Relaxed structures from a DFT study of the aqueous equilibrium [Ce(HO2)2(H2O)5]⁺ ⇌ [Ce(HO2)2(OH)(H2O)3] + H2O + H⁺; ligand, in any protonation state: peroxide

They can include metastable forms and fragments. Learned potentials proposed many of the starting structures.

A dissolved species (1 Ce, 7 H and 7 O atoms, doublet), relaxed in B3LYP-D4 in a continuum of water:
15
pbc="F F F"
Ce 0.25 0.55 -0.505
O -1.687 1.35 -1.581
O -1.937 -0.084 -1.796
O 1.108 2.326 0.792
O 1.828 1.23 1.463
O -1.346 -0.085 1.548
O 1.763 0.408 -2.139
O 0.606 -1.99 0.066
H 1.15 -2.46 -0.586
H -2.64 -0.292 -1.156
H -1.756 0.661 2.013
H 2.435 0.394 -2.83
H 1.356 1.131 2.309
H -0.93 -0.615 2.246
H -0.199 -2.525 0.155

A dissolved species (1 Ce, 9 H and 8 O atoms, doublet), relaxed in B3LYP-D4 in a continuum of water:
18
pbc="F F F"
Ce -0.338 0.11 0.088
O 0.848 1.471 1.99
O -0.362 0.713 2.348
O -2.723 -0.903 0.474
O -2.618 0.168 -0.53
O 1.736 0.181 -1.079
O 1.884 -1.512 0.917
O -0.436 -2.169 -1.241
O -0.585 2.46 -0.981
H 1.571 0.926 2.348
H -3.155 -0.466 1.229
H 2.29 0.974 -1.041
H 1.811 -2.422 0.594
H 2.114 -0.961 0.112
H -1.249 -2.296 -1.756
H 0.288 -2.311 -1.871
H 0.212 3.013 -0.98
H -1.289 3.023 -0.62

A dissolved species (1 Ce, 13 H and 10 O atoms, doublet), relaxed in B3LYP-D4 in a continuum of water:
24
pbc="F F F"
Ce -0.174 0.07 -0.079
O 0.882 -0.543 2.068
O -0.08 -0.323 3.152
O -0.647 2.457 0.795
O -1.364 1.403 1.522
O 1.615 -1.835 -0.475
O -0.712 -0.938 -2.26
O -2.641 0.45 -1.265
O 2.214 1.214 0.664
O 0.817 1.171 -2.344
O -1.602 -1.708 1.201
H -0.562 0.478 2.819
H 0.066 2.72 1.405
H 2.136 -1.767 -1.291
H 2.267 -1.934 0.236
H -0.604 -1.881 -2.444
H -2.151 -0.14 -1.906
H -2.719 1.31 -1.705
H 1.992 0.677 1.469
H 3.001 0.795 0.282
H 0.398 0.334 -2.684
H 1.774 1.05 -2.442
H -2.563 -1.586 1.165
H -1.342 -1.474 2.117

A dissolved species (1 Ce, 7 H and 7 O atoms, doublet), relaxed in B3LYP-D4 in a continuum of water:
15
pbc="F F F"
Ce -0.006 -0.165 -0.188
O -1.321 0.747 -1.801
O 0.112 0.753 -2.242
O -1.453 -2.335 -0.105
O -0.084 -2.496 -0.628
O 1.012 1.66 1.438
O -1.987 0.521 1.442
O 2.579 -0.481 -0.702
H -2.009 -2.383 -0.903
H 1.888 2.004 1.204
H 0.471 2.447 1.613
H -2.835 0.103 1.225
H -2.181 1.471 1.484
H 3.028 -1.182 -0.204
H 2.785 -0.664 -1.632

A dissolved species (1 Ce, 11 H and 9 O atoms, doublet), relaxed in B3LYP-D4 in a continuum of water:
21
pbc="F F F"
Ce -0.218 0.385 0.179
O -1.635 -1.586 -0.983
O -1.166 -2.841 -0.367
O -1.972 1.545 -0.596
O -0.795 2.454 -0.727
O 2.151 1.496 0.009
O -0.044 1.438 2.551
O 0.216 0.856 -2.551
O 1.205 -1.757 -0.485
O -1.085 -1.484 1.835
H -2.581 -1.559 -0.756
H 2.901 0.898 0.154
H 2.334 1.927 -0.841
H 0.04 2.405 2.558
H -0.785 1.243 3.148
H 1.156 1.016 -2.721
H -0.118 1.694 -2.121
H 0.4 -2.37 -0.501
H 1.565 -1.763 -1.385
H -0.439 -1.798 2.485
H -1.128 -2.2 1.114

A dissolved species (1 Ce, 5 H and 6 O atoms, doublet), relaxed in B3LYP-D4 in a continuum of water:
12
pbc="F F F"
Ce -0.174 0.64 0.695
O 1.8 -0.975 1.545
O 0.735 -0.588 2.485
O -2.406 0.866 0.78
O -1.775 2.051 1.442
O 0.936 1.71 -1.432
O -0.834 -1.542 -0.57
H -1.621 -1.514 -1.137
H 1.578 1.171 -1.922
H 0.323 2.046 -2.106
H 1.584 -1.899 1.328
H -0.146 -1.965 -1.108

A dissolved species (1 Ce, 7 H and 7 O atoms, doublet), relaxed in B3LYP-D4 in a continuum of water:
15
pbc="F F F"
Ce 0.322 -0.08 0.722
O 1.623 2.148 0.165
O 0.71 2.157 1.32
O 1.918 -1.184 1.892
O 0.613 -1.294 2.618
O 1.574 -1.128 -1.353
O -1.168 0.62 -1.44
O -2.194 -0.348 1.439
H 1.141 2.659 -0.508
H 1.992 -1.992 -1.211
H 1.096 -1.211 -2.194
H -1.628 -0.089 -1.915
H -0.68 1.102 -2.126
H -2.852 -0.172 0.747
H -2.468 -1.186 1.844

A dissolved species (1 Ce, 15 H and 11 O atoms, doublet), relaxed in B3LYP-D4 in a continuum of water:
27
pbc="F F F"
Ce -0.186 0.184 -0.007
O 0.252 -3.093 -0.471
O -0.843 -2.159 -0.743
O -1.555 2.137 0.327
O -1.702 2.858 -0.945
O 0.964 -1.565 1.667
O 2.289 1.368 0.574
O -0.319 1.08 2.497
O 0.706 1.972 -1.41
O 1.694 -1.001 -1.495
O -2.131 0.313 -1.787
O -2.252 -1.181 1.22
H -0.096 -3.948 -0.773
H 0.879 -2.366 1.106
H 1.917 -1.435 1.787
H 2.201 2.01 1.295
H 1.921 1.825 -0.236
H -0.678 1.967 2.317
H 0.549 1.237 2.901
H -0.769 2.741 -1.308
H 0.988 1.752 -2.309
H 1.5 -1.937 -1.275
H 2.598 -0.839 -1.186
H -2.22 1.295 -1.76
H -1.872 0.098 -2.696
H -1.978 -1.454 2.109
H -1.858 -1.857 0.6

A dissolved species (1 Ce, 11 H and 9 O atoms, doublet), relaxed in B3LYP-D4 in a continuum of water:
21
pbc="F F F"
Ce -0.598 -0.049 0.087
O -1.93 0.678 2.195
O -1.429 1.754 1.325
O 1.626 1.727 -1.902
O 1.252 1.947 -0.493
O 1.548 -0.8 -1.273
O -2.514 -1.044 -0.618
O 1.161 -0.016 2.108
O -0.294 -2.448 1.139
O -0.85 1.121 -2.23
H -1.321 0.699 2.954
H 0.848 2.831 -0.503
H 1.725 0.116 -1.669
H 1.344 -1.377 -2.024
H -3.186 -1.426 -0.037
H 1.904 -0.633 2.01
H 1.575 0.855 2.208
H 0.586 -2.684 1.473
H -0.541 -3.172 0.543
H -1.033 0.522 -2.969
H 0.128 1.397 -2.321

A dissolved species (1 Ce, 11 H and 9 O atoms, doublet), relaxed in B3LYP-D4 in a continuum of water:
21
pbc="F F F"
Ce 0.019 0.033 -0.152
O -3.001 -0.667 0.711
O -1.753 -1.442 0.667
O -1.159 0.468 -2.05
O -1.894 1.102 -0.917
O -1.098 0.979 2.113
O 2.02 -0.311 -1.88
O -0.076 -2.57 -1.006
O 1.183 2.387 0.071
O 2.073 -0.554 1.486
H -2.812 0.023 0.003
H -1.266 1.934 2.128
H -1.975 0.569 1.964
H 1.83 -0.959 -2.576
H 2.264 0.499 -2.356
H -0.967 -2.497 -0.586
H -0.247 -2.619 -1.959
H 1.656 2.546 0.903
H 0.602 3.156 -0.04
H 2.756 -1.141 1.124
H 1.846 -0.937 2.348

A dissolved species (1 Ce, 7 H and 7 O atoms, doublet), relaxed in B3LYP-D4 in a continuum of water:
15
pbc="F F F"
Ce 0.072 0.119 0.267
O -0.97 -0.39 2.605
O -0.048 -1.407 2.073
O 2.054 1.232 0.206
O 1.172 1.812 1.271
O 1.454 -2.001 -0.529
O -2.18 1.492 0.103
O -0.071 0.358 -2.376
H -0.445 0.06 3.29
H 1.8 -2.538 0.202
H 2.227 -1.81 -1.085
H -2.424 1.852 -0.764
H -2.979 1.046 0.426
H 0.772 0.563 -2.81
H -0.435 -0.388 -2.879

A dissolved species with 12 outer waters (1 Ce, 31 H and 19 O atoms, doublet), relaxed in B3LYP-D4 in a continuum of water:
51
pbc="F F F"
Ce -1.104 1.437 -0.95
O 0.755 0.87 -2.347
O 0.04 -0.402 -2.479
O -1.285 3.587 0.058
O -1.989 2.816 1.085
O -0.102 -0.259 0.8
O -2.492 1.849 -2.694
O -3.165 0.07 -0.126
H -0.803 -0.572 1.415
H -2.649 1.158 -3.354
H -2.982 -0.31 0.761
H -2.955 2.882 0.852
H -3.421 -0.674 -0.733
H 0.526 -1.04 -1.89
H 0.289 -1.048 0.356
O -4.526 2.448 0.28
H -4.223 1.527 0.099
H -5.181 2.367 0.99
O 5.571 -3.733 -0.619
H 5.425 -4.517 -0.065
H 6.486 -3.472 -0.431
O 3.139 0.829 -1.105
H 3.417 -0.091 -0.912
H 2.272 0.753 -1.59
O 3.733 -1.733 -0.108
H 3.799 -1.466 0.841
H 4.408 -2.436 -0.257
O -1.351 1.714 3.519
H -0.391 1.622 3.624
H -1.465 2.223 2.685
O -3.821 -1.807 -1.954
H -3.229 -1.592 -2.719
H -3.595 -2.716 -1.705
O -2.275 -0.614 2.425
H -2.454 -1.321 3.063
H -2.007 0.182 2.951
O 2.106 1.283 1.396
H 2.517 1.209 0.495
H 1.276 0.761 1.303
O 3.739 -0.678 2.439
H 3.243 -1.193 3.094
H 3.133 0.06 2.177
O 1.167 -2.117 -0.728
H 0.946 -3.056 -0.808
H 2.139 -2.066 -0.512
O -2.178 -1.017 -3.997
H -1.963 -1.668 -4.682
H -1.324 -0.806 -3.556
O 1.098 3.923 1.353
H 1.467 3.014 1.389
H 0.237 3.821 0.871

A dissolved species with 12 outer waters (1 Ce, 31 H and 19 O atoms, doublet), relaxed in B3LYP-D4 in a continuum of water:
51
pbc="F F F"
Ce -0.012 0.215 -0.439
O 1.67 0.51 -2.08
O 1.6 -0.957 -2.1
O 0.101 2.269 0.762
O -0.516 1.433 1.794
O 1.517 -1.299 1.126
O -1.75 0.685 -1.936
O -1.646 -1.697 0.189
H 1.641 -0.813 1.976
H -1.461 0.982 -2.82
H -1.165 -2.478 0.566
H -1.476 1.74 1.812
H -2.041 -1.98 -0.665
H 2.418 -1.246 -1.617
H 2.403 -1.401 0.709
O -3.608 2.195 -0.887
H -2.911 1.606 -1.33
H -4.46 1.78 -1.084
O -0.205 -1.675 -4.132
H 0.494 -1.531 -3.461
H -1.018 -1.84 -3.604
O 3.74 -1.411 -0.458
H 4.534 -1.96 -0.53
H 4.03 -0.459 -0.466
O 3.882 1.255 -0.676
H 3.514 1.633 0.159
H 3.079 1.059 -1.227
O 2.689 2.325 1.589
H 2.646 1.681 2.319
H 1.747 2.358 1.272
O -0.716 1.007 -4.677
H -1.392 1.061 -5.369
H -0.53 0.042 -4.578
O -3.016 2.245 1.735
H -3.285 2.209 0.775
H -3.602 1.62 2.188
O -0.431 4.837 1.393
H 0.341 5.14 1.893
H -0.228 3.891 1.167
O 1.505 0.327 3.327
H 1.311 0.024 4.226
H 0.687 0.764 3.002
O -2.464 -1.783 -2.458
H -2.297 -0.797 -2.297
H -3.366 -1.857 -2.801
O -0.03 -3.577 1.311
H -0.29 -3.728 2.247
H 0.63 -2.847 1.336
O -0.848 -4.05 3.941
H -0.112 -4.221 4.549
H -1.305 -3.285 4.325

A dissolved species with 12 outer waters (1 Ce, 35 H and 21 O atoms, doublet), relaxed in B3LYP-D4 in a continuum of water:
57
pbc="F F F"
Ce 0.263 1.12 -0.436
O -1.298 1.071 -2.214
O -2.137 1.806 -1.263
O 2.638 1.782 -0.627
O 3.565 0.67 -0.859
O 0.278 3.446 -0.38
O -1.02 -1.231 0.042
O 1.964 -0.732 0.721
O 1.412 -0.369 -2.359
O -0.489 1.366 2.018
H -2.751 1.111 -0.908
H 4.371 0.941 -0.349
H 1.105 3.888 -0.142
H -0.883 -1.637 0.931
H -0.658 -1.868 -0.618
H 2.737 -0.404 0.194
H 1.778 -1.627 0.401
H 1.121 -1.293 -2.163
H 2.351 -0.311 -2.105
H 0.033 0.792 2.616
H -1.447 1.184 2.211
O 0.147 -2.741 -1.925
H 0.546 -3.617 -1.816
H -0.306 -2.74 -2.815
O 5.516 1.539 0.865
H 5.969 0.816 1.325
H 4.772 1.801 1.459
O -3.489 -0.212 -0.075
H -4.193 -0.761 -0.45
H -2.659 -0.758 -0.08
O 3.092 2.311 1.94
H 2.839 2.126 0.985
H 2.615 1.645 2.458
O -2.923 -1.344 4.072
H -2.169 -1.746 3.577
H -3.656 -1.969 3.968
O -3.129 0.894 2.456
H -3.391 0.521 1.586
H -3.134 0.118 3.065
O -2.925 -0.645 -3.409
H -2.314 0.006 -2.948
H -3.469 -1.015 -2.698
O 1.228 -0.435 3.274
H 1.878 -0.472 3.991
H 1.721 -0.547 2.424
O 0.773 -0.402 -5.046
H 1.548 -0.656 -5.569
H 1.104 -0.315 -4.12
O -0.741 -2.197 2.62
H 0.006 -1.654 2.975
H -0.464 -3.121 2.716
O -1.722 4.305 1.144
H -0.954 3.988 0.577
H -1.853 3.591 1.785
O -1.033 -2.411 -4.313
H -1.781 -1.832 -4.018
H -0.385 -1.772 -4.689

A dissolved species with 12 outer waters (1 Ce, 35 H and 21 O atoms, doublet), relaxed in B3LYP-D4 in a continuum of water:
57
pbc="F F F"
Ce -0.27 0.42 -0.833
O -1.632 0.652 -2.818
O -2.723 0.731 -1.848
O 1.95 1.474 -0.634
O 3.056 0.557 -0.919
O -0.712 2.604 0.004
O -1.207 -2.012 -1.175
O 1.453 -1.1 0.437
O 1.263 -0.237 -2.842
O -1.705 -0.274 1.211
H -3.138 -0.15 -1.898
H 3.818 0.947 -0.418
H 0.096 3.127 0.113
H -0.692 -2.74 -0.764
H -1.382 -2.239 -2.109
H 2.273 -0.811 -0.025
H 1.327 -2.064 0.312
H 1.197 -1.108 -3.304
H 2.166 -0.17 -2.481
H -1.408 -1.04 1.761
H -1.759 0.504 1.811
O 0.816 -2.555 -4.233
H 0.939 -3.357 -3.702
H -0.156 -2.38 -4.21
O -1.822 3.006 -4.049
H -2.606 2.976 -4.616
H -1.761 2.096 -3.638
O -1.766 -1.771 -3.907
H -2.568 -1.905 -4.432
H -1.768 -0.817 -3.605
O 4.983 1.735 0.644
H 5.401 1.105 1.251
H 4.259 2.156 1.166
O 2.575 2.699 1.581
H 2.277 2.249 0.72
H 2.48 3.651 1.424
O 1.478 -0.87 3.206
H 1.241 0.071 3.399
H 1.583 -0.893 2.228
O -1.562 2.178 2.417
H -1.27 2.438 1.474
H -2.283 2.774 2.665
O 0.91 1.798 3.6
H 0 1.975 3.265
H 1.502 2.163 2.9
O 0.316 -3.603 0.466
H 0.569 -4.534 0.544
H -0.088 -3.341 1.333
O -0.723 -2.395 2.662
H 0.039 -1.892 3.043
H -1.24 -2.758 3.418
O -2.252 4.233 -1.518
H -1.696 3.629 -0.952
H -2.147 3.872 -2.424
O -2.207 -3.391 4.777
H -2.304 -4.357 4.762
H -3.119 -3.057 4.761

A dissolved species with 12 outer waters (1 Ce, 37 H and 22 O atoms, doublet), relaxed in B3LYP-D4 in a continuum of water:
60
pbc="F F F"
Ce -1.248 -0.092 -0.143
O -2.341 -0.122 -2.281
O -3.556 0.198 -1.536
O 0.941 1.077 0.151
O 2.09 0.221 -0.14
O -1.73 2.081 0.427
O -2.662 -2.368 -0.025
O 0.589 -1.858 0.758
O 0.486 -0.809 -2.131
O -2.461 -0.492 2.145
H -4.036 -0.65 -1.514
H 2.865 0.78 0.121
H -1.089 2.559 0.973
H -2.242 -3.122 0.45
H -2.694 -2.664 -0.96
H 1.378 -1.303 0.567
H 0.554 -2.527 0.043
H 0.509 -1.781 -2.051
H 1.307 -0.505 -1.696
H -2.952 -1.325 2.073
H -1.827 -0.621 2.904
O 0.907 2.431 -2.271
H 0.046 2.286 -2.724
H 0.853 1.933 -1.418
O 0.201 -3.285 3.009
H 0.505 -2.749 2.233
H 0.995 -3.716 3.359
O 1.309 4.965 -1.438
H 2.088 5.305 -1.904
H 1.141 4.068 -1.835
O 1.898 3.542 0.903
H 1.462 2.693 0.638
H 1.748 4.141 0.138
O 4.043 1.922 0.754
H 4.8 2.21 0.223
H 3.409 2.687 0.791
O 1.066 0.918 2.898
H 0.967 0.962 1.913
H 2.03 0.797 3.049
O -2.586 3.785 -1.467
H -2.296 3.333 -2.283
H -2.274 3.17 -0.743
O -0.628 -0.818 4.091
H 0.045 -0.21 3.686
H -0.313 -1.721 3.869
O -1.304 -4.584 0.973
H -0.722 -4.441 0.199
H -0.78 -4.269 1.74
O 0.053 -3.63 -1.405
H -0.751 -3.468 -1.952
H 0.602 -4.25 -1.909
O -2.227 -2.757 -2.727
H -2.803 -3.078 -3.435
H -2.3 -1.762 -2.716
O 3.843 0.697 3.216
H 4.151 -0.218 3.136
H 4.056 1.114 2.349
O -1.564 2.088 -3.504
H -1.905 1.231 -3.112
H -1.646 2.002 -4.464

A dissolved species with 12 outer waters (1 Ce, 37 H and 22 O atoms, doublet), relaxed in B3LYP-D4 in a continuum of water:
60
pbc="F F F"
Ce -0.408 -0.106 -0.091
O -2.168 -0.077 -1.748
O -2.575 1.032 -0.881
O 1.969 -0.168 0.539
O 2.172 -0.619 1.908
O -1.012 0.952 1.909
O -2.995 -2.602 -1.036
O 0.134 -2.322 1.234
O 0.61 -1.268 -2.226
O -3.137 -0.411 2.755
H -3.363 0.665 -0.382
H 1.978 0.203 2.43
H -0.25 1.136 2.486
H -2.863 -2.7 -0.068
H -2.802 -1.653 -1.24
H 0.849 -1.924 1.779
H 0.589 -2.981 0.643
H 0.13 -2.118 -2.353
H 1.531 -1.525 -1.985
H -2.918 -1.343 2.541
H -2.309 0.1 2.512
O 0.529 1.908 -1.357
H 0.213 1.82 -2.29
H 1.515 1.93 -1.333
O -0.794 -3.657 -2.21
H -1.643 -3.345 -1.792
H -1.046 -4.176 -2.988
O 1.356 -4.031 -0.48
H 0.64 -4.008 -1.154
H 2.047 -3.431 -0.826
O -4.6 0.022 0.523
H -4.119 -0.141 1.382
H -4.766 -0.862 0.161
O 4.716 0.242 -2.228
H 4.496 0.453 -3.148
H 4.255 0.93 -1.696
O 2.289 3.713 1.38
H 2.68 4.524 1.738
H 1.429 3.987 0.957
O -0.915 1.409 -3.611
H -0.501 0.826 -4.265
H -1.419 0.797 -3.002
O -0.038 4.208 0.098
H 0.078 3.436 -0.501
H -0.81 3.959 0.665
O 3.167 1.865 -0.576
H 3.082 2.633 0.026
H 2.809 1.097 -0.035
O -2.16 3.29 1.598
H -2.257 3.684 2.477
H -1.742 2.381 1.756
O -2.454 -2.922 1.724
H -1.473 -2.807 1.666
H -2.598 -3.784 2.142
O 1.558 1.725 3.123
H 1.86 2.481 2.558
H 1.894 1.907 4.013
O 3.094 -1.834 -1.158
H 3.739 -1.26 -1.625
H 2.727 -1.238 -0.437
